Relaxed structures: Pm-3m BaZrO3(110) on I-42d CuGaTe2(110)

2 cells of BaZrO3(110) on 1 of CuGaTe2(110), with [1-1-1] along [1-11]; the film is strained by +1.2% and +0.9% in the plane and −0.6% along its normal. The learned potential PET-MAD placed the film on the substrate, for up to three pairs of terminations. DFT then relaxed up to 6 Å on each side of the interface, with the rest of the substrate held and the rest of the film rigid, and the same atoms of each slab alone.

The interface (14 Ba, 11 Cu, 11 Ga, 42 O, 22 Te and 14 Zr atoms), relaxed in r2SCAN+rVV10:
114
Lattice="7.338 0 0 -2.427 6.925 0 0 0 57.6" pbc="T T F"
Te 2.336 6.11 7.219
Te -0.088 2.702 7.502
Ga 6.858 0.208 8.164
Cu 2.103 3.822 8.193
Cu 1.431 6.836 9.514
Te 3.663 2.519 9.665
Ga 6.097 3.525 9.7
Te -1.1 6.148 9.758
Te 2.49 6.083 11.749
Cu 0 0.014 11.808
Ga 2.457 3.441 11.813
Te -0.034 2.576 11.863
Ga 3.669 0 13.936
Cu -1.214 3.462 13.936
Te -1.235 6.019 13.887
Te 3.704 2.637 13.985
Te 0.035 2.637 16.01
Ga 0 0 16.059
Cu 2.455 3.462 16.059
Te 2.434 6.019 16.108
Te 3.648 2.557 18.132
Cu 3.669 0 18.181
Ga -1.214 3.462 18.181
Te -1.178 6.099 18.23
Cu 0 0 20.303
Ga 2.455 3.462 20.303
Te 2.491 6.099 20.255
Te -0.021 2.557 20.352
Ga 3.669 0 22.426
Cu -1.214 3.462 22.426
Te -1.235 6.019 22.377
Te 3.704 2.637 22.475
Te 0.039 2.628 24.477
Cu 2.455 3.469 24.54
Te 2.426 6.023 24.594
Ga 4.912 6.91 24.559
Te 3.662 2.526 26.584
Ga -1.214 3.469 26.614
Te -1.197 6.1 26.745
Cu 1.242 6.891 26.674
Ga 2.515 3.532 28.69
Te -0.018 2.579 28.768
Te 2.377 6.139 28.824
Cu 4.873 6.865 28.842
O 3.12 2.942 30.364
O -1.628 6.286 30.574
Ba 5.482 3.845 31.547
Ba 2.984 0.409 31.555
Zr 6.832 0.257 31.75
Zr 1.921 3.777 31.816
O 0.63 2.085 31.921
O 3.139 5.491 32.004
O 5.32 1.345 32.892
O 0.44 4.827 32.869
O 2.946 2.993 33.289
O -1.925 6.524 33.347
O 3.116 0.312 34.634
Zr 4.349 2.037 34.582
O 5.564 3.783 34.61
Zr -0.549 5.52 34.588
Ba 0.672 2.03 34.658
Ba 3.151 5.508 34.674
O 5.555 1.186 36.072
O 3.114 2.917 36.072
O 0.673 4.649 36.072
O -1.769 6.38 36.072
Ba 3.107 0.32 37.547
Zr 6.776 0.32 37.547
O 0.665 2.052 37.547
Zr 1.893 3.783 37.547
Ba 5.562 3.783 37.547
O 3.121 5.514 37.547
O 5.555 1.186 39.022
O 3.114 2.917 39.022
O 0.673 4.649 39.022
O -1.769 6.38 39.022
O 3.107 0.32 40.497
Ba 0.665 2.052 40.497
Zr 4.335 2.052 40.497
O 5.562 3.783 40.497
Zr -0.548 5.514 40.497
Ba 3.121 5.514 40.497
O 5.555 1.186 41.971
O 3.114 2.917 41.971
O 0.673 4.649 41.971
O -1.769 6.38 41.971
Ba 3.107 0.32 43.446
Zr 6.776 0.32 43.446
O 0.665 2.052 43.446
Zr 1.893 3.783 43.446
Ba 5.562 3.783 43.446
O 3.121 5.514 43.446
O 5.555 1.186 44.921
O 3.114 2.917 44.921
O 0.673 4.649 44.921
O -1.769 6.38 44.921
O 3.097 0.328 46.408
Zr 4.363 2.035 46.412
Ba 0.676 2.051 46.358
O 5.553 3.791 46.408
Zr -0.519 5.498 46.412
Ba 3.131 5.514 46.358
O 2.941 3.041 47.658
O -1.942 6.504 47.658
O 5.401 1.294 48.036
O 0.519 4.756 48.036
Zr 6.958 0.198 49.304
Zr 2.076 3.66 49.304
Ba 3.142 0.301 49.408
O 0.543 2.14 49.4
Ba 5.597 3.763 49.408
O 2.998 5.603 49.4
O 3.368 2.737 50.379
O -1.514 6.199 50.379

The strained slab of Pm-3m BaZrO3(110) alone (14 Ba, 42 O and 14 Zr atoms), relaxed in r2SCAN+rVV10:
70
Lattice="7.338 0 0 -2.427 6.925 0 0 0 33.6" pbc="T T F"
O 3.339 2.747 6.923
O -1.544 6.21 6.923
Ba 3.119 0.301 7.884
O 0.526 2.14 7.914
Ba 5.574 3.764 7.882
O 2.982 5.602 7.916
Zr 6.932 0.2 8.005
Zr 2.049 3.662 8.005
O 5.38 1.299 9.258
O 0.497 4.762 9.258
O 2.921 3.041 9.647
O -1.959 6.506 9.647
O 3.081 0.327 10.895
Ba 0.659 2.047 10.943
Zr 4.345 2.034 10.888
O 5.536 3.79 10.894
Zr -0.538 5.497 10.888
Ba 3.114 5.509 10.942
O 5.539 1.186 12.377
O 3.098 2.917 12.377
O 0.657 4.648 12.377
O -1.785 6.379 12.377
Ba 3.091 0.32 13.851
Zr 6.76 0.32 13.851
O 0.649 2.051 13.851
Zr 1.877 3.782 13.851
Ba 5.546 3.782 13.851
O 3.105 5.514 13.851
O 5.539 1.186 15.326
O 3.098 2.917 15.326
O 0.657 4.648 15.326
O -1.785 6.379 15.326
O 3.091 0.32 16.801
Ba 0.649 2.051 16.801
Zr 4.319 2.051 16.801
O 5.546 3.782 16.801
Zr -0.564 5.514 16.801
Ba 3.105 5.514 16.801
O 5.539 1.186 18.276
O 3.098 2.917 18.276
O 0.657 4.648 18.276
O -1.785 6.379 18.276
Ba 3.091 0.32 19.75
Zr 6.76 0.32 19.75
O 0.649 2.051 19.75
Zr 1.877 3.782 19.75
Ba 5.546 3.782 19.75
O 3.105 5.514 19.75
O 5.539 1.186 21.225
O 3.098 2.917 21.225
O 0.657 4.648 21.225
O -1.785 6.379 21.225
O 3.081 0.328 22.712
Zr 4.347 2.035 22.717
Ba 0.66 2.051 22.663
O 5.537 3.791 22.712
Zr -0.535 5.498 22.717
Ba 3.115 5.513 22.663
O 2.925 3.041 23.962
O -1.958 6.503 23.962
O 5.385 1.293 24.341
O 0.503 4.756 24.341
Zr 6.942 0.197 25.608
Zr 2.06 3.66 25.608
Ba 3.126 0.3 25.712
O 0.527 2.14 25.704
Ba 5.582 3.763 25.712
O 2.982 5.602 25.704
O 3.352 2.737 26.683
O -1.53 6.199 26.683
